Relaxed structures from a DFT study of interstitial O at the coincidence interface of tetragonal MoSi2(110) with N-terminated WC-type TaN(0001)

They can include metastable forms and reference structures, such as a clean host or a free molecule. Learned potentials proposed many of the starting structures, and made any amorphous part.

A slab (Mo26N36OSi52Ta27), relaxed in r2SCAN with the first 30 atoms held:
142
Lattice="9.0347 0 0 4.4959 7.8367 0 0 0 36.56" pbc="T T F"
Ta 1.524 0.861 13.285
Ta 4.496 0.863 13.322
Ta 2.999 3.505 13.303
Ta 4.472 6.081 13.3
Ta 7.511 6.122 13.287
Ta 10.539 6.083 13.31
Ta 7.519 0.87 13.385
Ta 6.007 3.479 13.376
Ta 9.02 3.482 13.363
N 9.16 1.657 14.522
N 10.509 4.342 14.503
N 4.483 4.357 14.505
N 7.504 4.51 14.52
N 12.018 6.946 14.511
N 2.969 1.717 14.634
N 5.902 1.678 14.597
N 5.995 6.963 14.581
N 8.972 6.95 14.637
Si 9.589 1.343 16.235
Si 7.448 5.036 16.233
Si 5.285 6.551 16.226
Mo 7.471 7.817 16.174
Si 5.327 1.342 16.294
Si 2.987 2.552 16.283
Si 9.707 6.548 16.286
Mo 5.165 3.935 16.488
Mo 9.79 3.927 16.455
Mo 11.992 7.749 16.491
Si 11.974 5.192 16.64
Si 7.537 2.621 16.73
O 3.014 3.48 3.872
Ta 3.014 3.474 5.593
N 3.025 1.66 6.397
N 4.583 4.377 6.404
N 10.484 4.381 6.408
N 9.054 1.738 6.539
N 12.045 6.953 6.536
N 6.029 1.736 6.551
N 7.531 4.259 6.594
N 5.95 6.999 6.577
N 9.103 7.002 6.588
Ta 7.542 0.864 7.448
Ta 1.597 0.883 7.526
Ta 4.443 0.885 7.54
Ta 9.095 3.538 7.543
Ta 4.537 6.005 7.526
Ta 10.511 6.01 7.535
Ta 5.966 3.539 7.552
Ta 7.521 6.088 7.577
N 3.008 1.595 9.107
N 9.029 1.748 9.085
N 6.004 1.752 9.098
N 4.633 4.424 9.113
N 7.51 4.383 9.133
N 10.398 4.425 9.113
N 6.031 6.946 9.115
N 8.982 6.949 9.125
N 12.02 6.959 9.079
Ta 3 3.482 10.328
Ta 1.504 0.861 10.458
Ta 4.508 0.862 10.474
Ta 7.522 0.873 10.472
Ta 6.016 3.491 10.486
Ta 9.014 3.491 10.476
Ta 4.506 6.097 10.458
Ta 7.509 6.096 10.493
Ta 10.51 6.098 10.463
N 3.006 1.764 11.848
N 4.49 4.349 11.843
N 10.533 4.348 11.843
N 6.02 1.736 11.911
N 9.024 1.737 11.887
N 7.516 4.353 11.899
N 5.985 6.963 11.867
N 9.03 6.965 11.884
N 12.022 6.974 11.866
Si 6.377 7.182 18.543
Si 4.073 0.615 18.607
Mo 1.846 1.937 18.632
Mo 8.608 5.863 18.632
Si 8.632 0.599 18.667
Mo 6.338 1.928 18.707
Si 4.107 3.24 18.665
Si 10.846 4.538 18.711
Si 6.327 4.577 18.665
Mo 4.102 5.864 18.713
Si 10.863 7.177 18.667
Si 8.643 3.262 18.769
Si 5.232 1.286 20.944
Si 9.769 1.286 20.921
Si 2.952 2.576 20.906
Si 7.465 2.579 20.947
Mo 5.228 3.892 20.939
Mo 9.744 3.899 20.94
Si 7.49 5.221 20.918
Si 12.02 5.218 20.93
Si 5.214 6.509 20.924
Si 9.714 6.504 20.906
Mo 7.472 7.816 20.915
Mo 11.986 7.822 20.937
Si 4.085 0.624 23.191
Si 8.614 0.624 23.197
Mo 1.837 1.94 23.196
Mo 6.363 1.927 23.199
Si 4.104 3.247 23.182
Si 8.624 3.247 23.192
Si 6.343 4.544 23.193
Si 10.86 4.542 23.205
Mo 4.087 5.866 23.183
Mo 8.611 5.852 23.191
Si 6.358 7.171 23.188
Si 10.873 7.167 23.187
Mo 5.221 3.905 25.406
Si 2.981 5.198 25.424
Si 5.226 1.306 25.456
Si 9.762 1.286 25.474
Si 2.966 2.582 25.495
Si 7.48 2.598 25.458
Mo 9.741 3.9 25.48
Si 7.495 5.211 25.454
Si 5.227 6.508 25.46
Si 9.715 6.505 25.459
Mo 7.462 7.814 25.456
Mo 11.992 7.805 25.48
Mo 6.353 1.985 27.608
Si 6.38 4.525 27.619
Si 10.968 4.511 27.599
Mo 4.146 5.819 27.633
Si 4.077 0.66 27.715
Si 8.586 0.753 27.745
Mo 1.847 1.912 27.712
Mo 8.643 5.86 27.699
Si 10.729 7.313 27.671
Si 8.582 3.233 27.832
Si 6.472 7.113 27.808
Si 4.198 3.236 27.852
Mo 10.946 5.942 29.609
Mo 4.71 7.12 29.641
Si 7.104 0.581 29.673
Si 2.102 3.342 29.746
Si 8.947 4.485 29.855
Si 4.078 4.72 30.055

A slab (Mo26N36Si52Ta27), relaxed in r2SCAN with the first 30 atoms held:
141
Lattice="9.0347 0 0 4.4959 7.8367 0 0 0 36.56" pbc="T T F"
Ta 1.524 0.861 13.285
Ta 4.496 0.863 13.322
Ta 2.999 3.505 13.303
Ta 4.472 6.081 13.3
Ta 7.511 6.122 13.287
Ta 10.539 6.083 13.31
Ta 7.519 0.87 13.385
Ta 6.007 3.479 13.376
Ta 9.02 3.482 13.363
N 9.16 1.657 14.522
N 10.509 4.342 14.503
N 4.483 4.357 14.505
N 7.504 4.51 14.52
N 12.018 6.946 14.511
N 2.969 1.717 14.634
N 5.902 1.678 14.597
N 5.995 6.963 14.581
N 8.972 6.95 14.637
Si 9.589 1.343 16.235
Si 7.448 5.036 16.233
Si 5.285 6.551 16.226
Mo 7.471 7.817 16.174
Si 5.327 1.342 16.294
Si 2.987 2.552 16.283
Si 9.707 6.548 16.286
Mo 5.165 3.935 16.488
Mo 9.79 3.927 16.455
Mo 11.992 7.749 16.491
Si 11.974 5.192 16.64
Si 7.537 2.621 16.73
Ta 3.003 3.488 5.824
N 3.011 1.692 6.377
N 4.558 4.382 6.379
N 10.481 4.383 6.379
N 7.52 4.358 6.534
N 12.032 6.899 6.548
N 6.002 6.971 6.521
N 9.023 6.971 6.525
N 5.958 1.779 6.559
N 9.098 1.778 6.552
Ta 7.526 0.88 7.535
Ta 7.51 6.102 7.496
Ta 1.521 0.852 7.557
Ta 4.498 0.851 7.564
Ta 6.028 3.508 7.573
Ta 9.01 3.506 7.569
Ta 4.526 6.094 7.553
Ta 10.499 6.097 7.556
N 3.006 1.602 9.092
N 6.03 1.737 9.125
N 9.006 1.737 9.117
N 7.51 4.33 9.121
N 4.629 4.423 9.094
N 10.396 4.426 9.092
N 5.982 6.976 9.104
N 9.027 6.978 9.11
N 12.02 6.986 9.109
Ta 3 3.483 10.318
Ta 1.507 0.867 10.461
Ta 4.505 0.868 10.474
Ta 7.522 0.873 10.498
Ta 6.011 3.49 10.486
Ta 9.018 3.491 10.478
Ta 4.502 6.091 10.459
Ta 7.509 6.096 10.466
Ta 10.512 6.092 10.463
N 3.006 1.769 11.85
N 4.486 4.348 11.844
N 10.537 4.347 11.844
N 6.014 1.74 11.919
N 9.03 1.742 11.896
N 7.516 4.36 11.892
N 5.991 6.96 11.86
N 9.024 6.963 11.876
N 12.021 6.965 11.874
Si 6.377 7.183 18.543
Si 4.073 0.616 18.607
Mo 1.847 1.938 18.632
Mo 8.608 5.864 18.632
Si 8.632 0.599 18.667
Mo 6.338 1.929 18.708
Si 4.107 3.24 18.666
Si 10.847 4.539 18.711
Si 6.327 4.578 18.665
Mo 4.103 5.865 18.713
Si 10.863 7.177 18.667
Si 8.643 3.263 18.769
Si 5.232 1.287 20.944
Si 9.77 1.288 20.922
Si 2.952 2.577 20.907
Si 7.466 2.58 20.947
Mo 5.228 3.893 20.939
Mo 9.744 3.901 20.941
Si 7.491 5.222 20.918
Si 12.02 5.219 20.931
Si 5.214 6.51 20.924
Si 9.715 6.505 20.906
Mo 7.473 7.817 20.915
Mo 11.987 7.824 20.937
Si 4.086 0.626 23.191
Si 8.614 0.625 23.197
Mo 1.838 1.942 23.196
Mo 6.363 1.929 23.199
Si 4.104 3.249 23.182
Si 8.625 3.249 23.193
Si 6.344 4.546 23.193
Si 10.86 4.544 23.206
Mo 4.087 5.868 23.183
Mo 8.612 5.854 23.191
Si 6.358 7.173 23.188
Si 10.874 7.169 23.187
Mo 5.222 3.907 25.406
Si 12.016 5.2 25.424
Si 5.227 1.309 25.457
Si 9.762 1.289 25.474
Si 2.967 2.585 25.495
Si 7.48 2.601 25.458
Mo 9.741 3.902 25.48
Si 7.496 5.213 25.454
Si 5.227 6.511 25.46
Si 9.715 6.507 25.459
Mo 7.463 7.817 25.456
Mo 11.992 7.808 25.48
Mo 6.354 1.989 27.609
Si 6.38 4.528 27.62
Si 10.969 4.513 27.6
Mo 4.146 5.822 27.633
Si 4.077 0.663 27.715
Si 8.587 0.756 27.745
Mo 1.848 1.915 27.712
Mo 8.643 5.863 27.7
Si 10.73 7.317 27.67
Si 8.583 3.237 27.835
Si 6.472 7.117 27.807
Si 4.198 3.239 27.852
Mo 10.944 5.945 29.608
Mo 4.709 7.122 29.642
Si 7.104 0.584 29.673
Si 2.092 3.345 29.747
Si 8.942 4.492 29.858
Si 4.074 4.721 30.055
